Relaxed crystal structures

Li2Ni7Ga3 (Fmmm), relaxed in r2SCAN:
{"group": "Fmmm", "cell": {"a": 5.329, "b": 6.263, "c": 15.997}, "sites": [["Li", "8i", 0, 0, 0.3333], ["Ni", "4a", 0, 0, 0], ["Ni", "8f", 0.25, 0.25, 0.25], ["Ni", "16j", 0.25, 0.25, 0.0821], ["Ga", "4b", 0, 0, 0.5], ["Ga", "8i", 0, 0, 0.1655]]}

Li2Cu7Zn3 (Fmmm), relaxed in r2SCAN:
{"group": "Fmmm", "cell": {"a": 5.17, "b": 7.214, "c": 15.519}, "sites": [["Li", "8i", 0, 0, 0.3316], ["Cu", "4a", 0, 0, 0], ["Cu", "8f", 0.25, 0.25, 0.25], ["Cu", "16j", 0.25, 0.25, 0.0824], ["Zn", "4b", 0, 0, 0.5], ["Zn", "8i", 0, 0, 0.1644]]}

Li2Pd3Au7 (Fmmm), relaxed in r2SCAN:
{"group": "Fmmm", "cell": {"a": 5.69, "b": 7.909, "c": 17.2}, "sites": [["Li", "8i", 0, 0, 0.1672], ["Pd", "4a", 0, 0, 0], ["Pd", "8i", 0, 0, 0.3323], ["Au", "4b", 0, 0, 0.5], ["Au", "8f", 0.25, 0.25, 0.25], ["Au", "16j", 0.25, 0.25, 0.0863]]}

Li2Ag7Ga3 (I4/mmm), relaxed in r2SCAN:
{"group": "I4/mmm", "cell": {"a": 4.464, "c": 19.345}, "sites": [["Li", "4e", 0, 0, 0.3305], ["Ag", "2a", 0, 0, 0], ["Ag", "4d", 0, 0.5, 0.25], ["Ag", "8g", 0, 0.5, 0.0889], ["Ga", "2b", 0, 0, 0.5], ["Ga", "4e", 0, 0, 0.1693]]}
